Relaxed point defects in ThZr2N4 (Pnma)

Each is one defect in a periodic cell, named by the atoms that it adds and removes. Nearby atoms may have rearranged, and its site needn't be the most stable one. Unless it was free, the lattice is the bulk crystal's, which may come from another functional.

Zr in place of one N atom (N47Th12Zr25, charge +7), loosely relaxed in r2SCAN:
84
Lattice="9.843 0 0 0 9.9505 0 0 0 11.5518" pbc="T T T"
N 6.214 7.468 0.212
N 6.35 0.765 0.291
N 6.234 4.31 0.438
N 9.074 4.131 0.944
N 9.075 0.831 0.966
N 9.056 7.449 0.956
Zr 4.191 0.805 1.24
Zr 0.753 2.45 1.18
Zr 0.732 9.095 1.218
Zr 0.805 5.765 1.261
Zr 4.147 7.507 1.291
Zr 4.207 4.297 1.413
Th 7.426 5.845 1.801
Th 7.356 9.13 1.842
N 2.111 0.832 1.905
Th 7.551 2.511 2.045
N 2.101 4.1 1.964
N 2.091 7.467 1.998
N 4.816 2.49 2.365
N 4.822 9.119 2.415
N 4.755 5.876 2.523
N 9.731 5.786 3.346
N 9.728 9.128 3.341
N 9.697 2.477 3.359
N 7.091 0.852 3.814
N 7.055 4.126 3.796
N 7.022 7.466 3.776
Th 2.387 2.515 3.895
Th 2.396 9.092 3.901
Th 2.383 5.845 4.07
Zr 9.164 0.8 4.513
Zr 5.621 2.502 4.477
Zr 5.725 5.844 4.529
Zr 9.123 7.464 4.524
N 4.138 0.818 4.598
Zr 9.154 4.184 4.573
Zr 5.68 9.12 4.567
N 4.148 4.141 4.747
N 4.163 7.521 4.885
N 1.373 4.148 5.518
N 1.281 7.451 5.481
N 1.525 0.798 5.576
N 8.598 9.075 6.114
N 8.638 2.466 6.169
N 8.561 5.769 6.173
Zr 3.596 0.684 6.58
N 5.544 2.422 6.677
N 5.584 5.758 6.664
N 5.532 9.259 6.72
Zr 3.99 4.345 6.817
Zr 4.147 7.523 7.038
Zr 0.724 2.467 7.102
Zr 0.738 5.78 7.122
Zr 0.728 9.02 7.086
Th 7.536 0.754 7.37
Th 7.418 4.141 7.5
Th 7.4 7.432 7.563
N 2.934 2.372 7.898
N 2.832 5.805 7.897
N 2.81 9.098 7.887
N 0.116 0.8 8.297
N 0.224 4.089 8.325
N 0.184 7.43 8.314
Zr 4.888 2.206 8.599
N 5.131 4.066 9.037
N 5.18 7.435 9.048
N 7.466 2.297 9.374
N 7.752 5.726 9.454
N 7.721 9.078 9.456
Th 2.2 0.712 9.848
Th 2.495 7.411 9.824
Th 2.499 4.106 9.856
Zr 8.834 0.79 10.348
Zr 9.13 4.255 10.312
Zr 5.676 5.82 10.28
Zr 9.029 7.481 10.346
Zr 5.723 8.92 10.403
N 0.771 2.469 10.644
N 0.734 5.764 10.667
N 0.637 9.083 10.665
N 3.941 2.157 10.778
Zr 6.025 2.616 10.937
N 3.676 5.72 11.197
N 3.68 9.058 11.155

Zr in place of one N atom (N47Th12Zr25, charge +4, atomic moments summing to 0.6 μB), loosely relaxed in r2SCAN:
84
Lattice="9.843 0 0 0 9.9505 0 0 0 11.5518" pbc="T T T"
N 6.224 4.12 0.231
N 6.341 0.875 0.338
N 6.257 7.318 0.407
N 9.081 4.168 0.939
N 9.096 7.456 0.94
N 9.086 0.852 0.967
Zr 4.195 0.84 1.243
Zr 0.742 2.519 1.218
Zr 0.794 5.843 1.234
Zr 0.741 9.16 1.211
Zr 4.163 4.114 1.27
Zr 4.2 7.355 1.357
Th 7.353 2.491 1.806
Th 7.414 5.778 1.796
N 2.109 0.821 1.93
N 2.101 4.145 2.008
N 2.105 7.5 1.98
Th 7.471 9.106 2.002
N 4.808 2.497 2.418
N 4.815 9.119 2.386
N 4.758 5.764 2.492
N 9.718 2.492 3.348
N 9.717 5.826 3.35
N 9.669 9.136 3.347
N 7.062 0.823 3.811
N 7.01 4.15 3.78
N 7.033 7.478 3.804
Th 2.397 2.515 3.928
Th 2.395 9.099 3.926
Th 2.387 5.773 4.044
Zr 9.142 0.852 4.521
Zr 5.697 2.515 4.531
Zr 9.116 4.15 4.532
Zr 5.722 5.796 4.514
Zr 5.638 9.126 4.519
N 4.121 0.829 4.609
Zr 9.136 7.432 4.569
N 4.133 4.116 4.85
N 4.138 7.481 4.779
N 1.469 0.833 5.542
N 1.271 4.15 5.478
N 1.342 7.462 5.51
N 8.583 2.536 6.126
N 8.567 5.85 6.167
N 8.619 9.158 6.178
Zr 3.738 0.989 6.616
N 5.6 5.842 6.65
N 5.532 2.384 6.67
N 5.561 9.225 6.695
Zr 4.023 7.267 6.854
Zr 4.125 4.102 7
Zr 0.741 2.578 7.078
Zr 0.727 5.839 7.114
Zr 0.735 9.159 7.096
Th 7.523 0.905 7.419
Th 7.408 7.483 7.528
Th 7.376 4.183 7.555
N 2.813 2.527 7.879
N 2.841 5.801 7.858
N 2.875 9.23 7.955
N 0.155 0.867 8.301
N 0.226 4.171 8.322
N 0.256 7.501 8.33
Zr 4.833 9.447 8.643
N 5.184 4.171 9.016
N 5.168 7.506 9.002
N 7.736 2.519 9.435
N 7.764 5.851 9.448
N 7.66 9.174 9.441
Th 2.492 4.184 9.799
Th 2.46 7.485 9.844
Th 2.226 0.919 9.864
Zr 5.718 2.657 10.347
Zr 9.037 4.171 10.33
Zr 5.676 5.805 10.282
Zr 9.073 7.44 10.328
Zr 8.886 0.871 10.368
N 0.674 2.532 10.669
N 0.738 5.849 10.663
N 0.728 9.156 10.668
Zr 6.024 9.022 10.845
N 3.848 9.307 10.901
N 3.681 2.533 11.148
N 3.679 5.865 11.194

Zr in place of one N atom (N47Th12Zr25, charge +6, atomic moments summing to 0.5 μB), loosely relaxed in r2SCAN:
84
Lattice="9.843 0 0 0 9.9505 0 0 0 11.5518" pbc="T T T"
N 6.217 4.129 0.222
N 6.334 0.836 0.306
N 6.255 7.356 0.459
N 9.061 4.168 0.95
N 9.077 0.84 0.968
N 9.08 7.469 0.952
Zr 4.197 0.829 1.242
Zr 0.722 2.517 1.217
Zr 0.806 5.837 1.246
Zr 0.756 9.158 1.202
Zr 4.156 4.111 1.277
Zr 4.189 7.344 1.391
Th 7.327 2.481 1.812
Th 7.418 5.762 1.805
N 2.108 0.828 1.916
N 2.093 4.141 1.996
N 2.095 7.502 1.983
Th 7.513 9.11 2.01
N 4.816 2.489 2.399
N 4.777 9.117 2.414
N 4.762 5.755 2.502
N 9.728 2.489 3.346
N 9.713 5.827 3.339
N 9.69 9.14 3.357
N 7.078 0.814 3.804
N 7.018 4.155 3.775
N 7.04 7.484 3.798
Th 2.394 2.524 3.884
Th 2.391 9.101 3.911
Th 2.382 5.771 4.056
Zr 9.135 0.863 4.5
Zr 9.128 4.149 4.517
Zr 5.719 5.787 4.516
Zr 5.626 9.117 4.48
N 4.149 0.853 4.615
Zr 5.68 2.509 4.555
Zr 9.15 7.438 4.569
N 4.142 7.472 4.773
N 4.145 4.102 4.859
N 1.282 4.16 5.474
N 1.351 7.458 5.5
N 1.539 0.866 5.584
N 8.591 2.527 6.124
N 8.566 5.85 6.174
N 8.63 9.161 6.174
Zr 3.587 1.008 6.582
N 5.547 2.4 6.687
N 5.601 5.844 6.66
N 5.552 9.217 6.69
Zr 4.02 7.251 6.839
Zr 4.149 4.095 7.015
Zr 0.734 2.589 7.084
Zr 0.738 5.839 7.117
Zr 0.726 9.151 7.098
Th 7.536 0.908 7.414
Th 7.402 4.186 7.548
Th 7.424 7.478 7.529
N 2.811 2.542 7.883
N 2.847 5.809 7.883
N 2.921 9.254 7.901
N 0.135 0.863 8.295
N 0.208 4.179 8.321
N 0.272 7.517 8.333
Zr 4.837 9.454 8.586
N 5.19 4.176 9.036
N 5.166 7.554 9.055
N 7.728 2.505 9.443
N 7.758 5.867 9.453
N 7.643 9.169 9.452
Th 2.481 4.191 9.804
Th 2.218 0.945 9.872
Th 2.478 7.483 9.865
Zr 5.712 2.65 10.349
Zr 9.03 4.161 10.339
Zr 5.674 5.768 10.272
Zr 9.101 7.423 10.329
Zr 8.868 0.861 10.364
N 0.648 2.527 10.667
N 0.732 5.846 10.67
N 0.745 9.156 10.659
Zr 6.003 8.948 10.842
N 3.861 9.331 10.88
N 3.681 2.527 11.135
N 3.683 5.866 11.193
